Relaxed structures: Pm-3m CsHgF3(100) on Fd-3m Si(111)

3 cells of CsHgF3(100) on 5 of Si(111), with [011] along [1-21]; the film is strained by +2.9% and −1.0% in the plane and −0.6% along its normal. The learned potential PET-MAD placed the film on the substrate, for up to three pairs of terminations. DFT then relaxed up to 6 Å on each side of the interface, with the rest of the substrate held and the rest of the film rigid, and the same atoms of each slab alone.

The interface (15 Cs, 45 F, 5 H, 15 Hg and 80 Si atoms), relaxed in r2SCAN+rVV10:
160
Lattice="0 6.6516 0 -9.6007 -3.3258 0 0 0 60.48" pbc="T T F"
H -9.589 -3.32 6.755
H -7.669 0.006 6.755
H -3.829 0.006 6.755
H -5.749 3.332 6.755
H -1.909 3.332 6.755
Si -9.592 -3.322 8.249
Si -7.672 0.004 8.249
Si -3.832 0.004 8.249
Si -5.752 3.33 8.249
Si -1.911 3.33 8.249
Si -7.673 -2.215 9.005
Si -9.593 1.111 9.005
Si -5.753 1.111 9.005
Si -1.913 1.111 9.005
Si -3.833 4.437 9.005
Si -7.671 -2.214 11.354
Si -9.591 1.112 11.354
Si -5.751 1.112 11.354
Si -1.911 1.112 11.354
Si -3.831 4.438 11.354
Si -9.591 -1.106 12.133
Si -5.751 -1.106 12.133
Si -7.671 2.22 12.133
Si -3.831 2.22 12.133
Si -1.911 5.546 12.133
Si -5.76 -1.109 14.48
Si -7.681 2.217 14.48
Si -3.84 2.217 14.48
Si 0 2.217 14.48
Si -1.92 5.543 14.48
Si -7.681 0 15.264
Si -3.84 0 15.264
Si 0 0 15.264
Si -5.76 3.326 15.264
Si -1.92 3.326 15.264
Si -7.681 0 17.616
Si -3.84 0 17.616
Si 0 0 17.616
Si -5.76 3.326 17.616
Si -1.92 3.326 17.616
Si -7.681 -2.217 18.4
Si -5.76 1.109 18.4
Si -1.92 1.109 18.4
Si -3.84 4.434 18.4
Si 0 4.434 18.4
Si -7.681 -2.217 20.752
Si -5.76 1.109 20.752
Si -1.92 1.109 20.752
Si -3.84 4.434 20.752
Si 0 4.434 20.752
Si -5.76 -1.109 21.535
Si -7.681 2.217 21.535
Si -3.84 2.217 21.535
Si 0 2.217 21.535
Si -1.92 5.543 21.535
Si -5.76 -1.109 23.887
Si -7.681 2.217 23.887
Si -3.84 2.217 23.887
Si 0 2.217 23.887
Si -1.92 5.543 23.887
Si -7.681 0 24.671
Si -3.84 0 24.671
Si 0 0 24.671
Si -5.76 3.326 24.671
Si -1.92 3.326 24.671
Si -7.706 0.018 27.01
Si -3.851 0.031 27.015
Si -0.029 0.003 27.042
Si -5.752 3.329 27.002
Si -1.924 3.34 27.033
Si -7.675 -2.213 27.717
Si -5.787 1.117 27.781
Si -1.948 1.137 27.849
Si -3.845 4.47 27.769
Si -0.011 4.439 27.857
Si -7.639 -2.208 30.031
Si -5.827 1.099 30.127
Si -3.879 4.516 30.108
Si -1.993 1.17 30.237
Si -0.019 4.43 30.247
Si -3.986 2.32 30.847
Si -9.548 -1.186 30.857
Si -7.696 2.275 30.899
Si -1.957 5.581 30.922
Si -5.789 -1.085 30.961
F -9.25 -1.569 32.42
F -4.354 2.589 32.427
F -7.658 2.419 32.515
F -1.95 5.604 32.552
Hg -5.863 -1.114 33.367
Hg -2.254 2.102 33.813
F -3.715 0.528 33.962
Hg -0.331 3.87 34.104
F -7.715 0.155 34.257
F -5.769 -1.622 35.45
F -9.361 1.942 35.829
Cs -5.881 1.785 35.969
F -2.669 2.061 36.087
Cs -2.816 5.28 36.225
Cs -8.951 -1.739 36.326
Hg -5.888 -1.542 38.275
F -7.489 0.121 38.275
F -4.288 0.121 38.275
F -1.088 0.121 38.275
Hg -9.089 1.784 38.275
Hg -2.688 1.784 38.275
F -7.489 3.447 38.275
F -4.288 3.447 38.275
F -1.088 3.447 38.275
Cs -9.089 -1.542 40.548
F -5.888 -1.542 40.548
F -9.089 1.784 40.548
Cs -5.888 1.784 40.548
F -2.688 1.784 40.548
Cs -2.688 5.11 40.548
Hg -5.888 -1.542 42.822
F -7.489 0.121 42.822
F -4.288 0.121 42.822
F -1.088 0.121 42.822
Hg -9.089 1.784 42.822
Hg -2.688 1.784 42.822
F -7.489 3.447 42.822
F -4.288 3.447 42.822
F -1.088 3.447 42.822
Cs -9.089 -1.542 45.095
F -5.888 -1.542 45.095
F -9.089 1.784 45.095
Cs -5.888 1.784 45.095
F -2.688 1.784 45.095
Cs -2.688 5.11 45.095
Hg -5.888 -1.542 47.369
F -7.489 0.121 47.369
F -4.288 0.121 47.369
F -1.088 0.121 47.369
Hg -9.089 1.784 47.369
Hg -2.688 1.784 47.369
F -7.489 3.447 47.369
F -4.288 3.447 47.369
F -1.088 3.447 47.369
Cs -9.088 -1.544 49.582
F -5.888 -1.545 49.641
F -9.088 1.78 49.641
Cs -5.888 1.782 49.582
F -2.687 1.78 49.641
Cs -2.688 5.108 49.582
Hg -5.887 -1.541 51.914
F -7.488 0.118 51.856
F -4.282 0.12 51.856
F -1.087 0.118 51.856
Hg -9.087 1.785 51.914
Hg -2.686 1.785 51.914
F -7.482 3.446 51.856
F -4.288 3.444 51.856
F -1.082 3.445 51.856
Cs -9.085 -1.544 53.908
Cs -5.885 1.782 53.908
Cs -2.685 5.108 53.908
F -5.892 -1.538 54.138
F -9.093 1.788 54.138
F -2.692 1.788 54.138

The strained slab of Pm-3m CsHgF3(100) alone (15 Cs, 45 F and 15 Hg atoms), relaxed in r2SCAN+rVV10:
75
Lattice="0 6.6516 0 -9.6007 -3.3258 0 0 0 33.6" pbc="T T F"
Hg -6.041 -1.342 6.633
F -7.545 0.174 6.554
F -4.225 0.608 6.601
Hg -2.68 1.929 6.593
F -1.16 3.3 6.581
F -4.463 3.971 6.644
F -1.067 -0.076 6.693
Hg -9.074 1.834 6.67
F -7.54 3.483 6.819
F -5.964 -1.248 8.945
F -9.119 1.665 8.943
F -2.718 1.947 8.947
Cs -2.749 5.243 8.934
Cs -9.148 -1.485 8.982
Cs -5.896 1.956 8.964
Hg -5.932 -1.422 11.201
F -7.532 0.241 11.201
F -4.332 0.241 11.201
F -1.131 0.241 11.201
Hg -9.132 1.904 11.201
Hg -2.732 1.904 11.201
F -7.532 3.567 11.201
F -4.332 3.567 11.201
F -1.131 3.567 11.201
Cs -9.132 -1.422 13.474
F -5.932 -1.422 13.474
F -9.132 1.904 13.474
Cs -5.932 1.904 13.474
F -2.732 1.904 13.474
Cs -2.732 5.23 13.474
Hg -5.932 -1.422 15.748
F -7.532 0.241 15.748
F -4.332 0.241 15.748
F -1.131 0.241 15.748
Hg -9.132 1.904 15.748
Hg -2.732 1.904 15.748
F -7.532 3.567 15.748
F -4.332 3.567 15.748
F -1.131 3.567 15.748
Cs -9.132 -1.422 18.021
F -5.932 -1.422 18.021
F -9.132 1.904 18.021
Cs -5.932 1.904 18.021
F -2.732 1.904 18.021
Cs -2.732 5.23 18.021
Hg -5.932 -1.422 20.294
F -7.532 0.241 20.294
F -4.332 0.241 20.294
F -1.131 0.241 20.294
Hg -9.132 1.904 20.294
Hg -2.732 1.904 20.294
F -7.532 3.567 20.294
F -4.332 3.567 20.294
F -1.131 3.567 20.294
Cs -9.132 -1.424 22.508
Cs -5.931 1.902 22.508
Cs -2.731 5.228 22.508
F -5.931 -1.425 22.567
F -9.131 1.9 22.567
F -2.731 1.9 22.567
Hg -5.93 -1.421 24.84
F -7.532 0.238 24.781
F -4.326 0.24 24.782
F -1.131 0.238 24.781
Hg -9.13 1.905 24.84
Hg -2.73 1.905 24.84
F -7.526 3.566 24.782
F -4.331 3.564 24.781
F -1.125 3.566 24.782
Cs -9.129 -1.424 26.834
Cs -5.928 1.902 26.834
Cs -2.728 5.228 26.834
F -5.936 -1.418 27.064
F -9.136 1.908 27.064
F -2.736 1.908 27.064
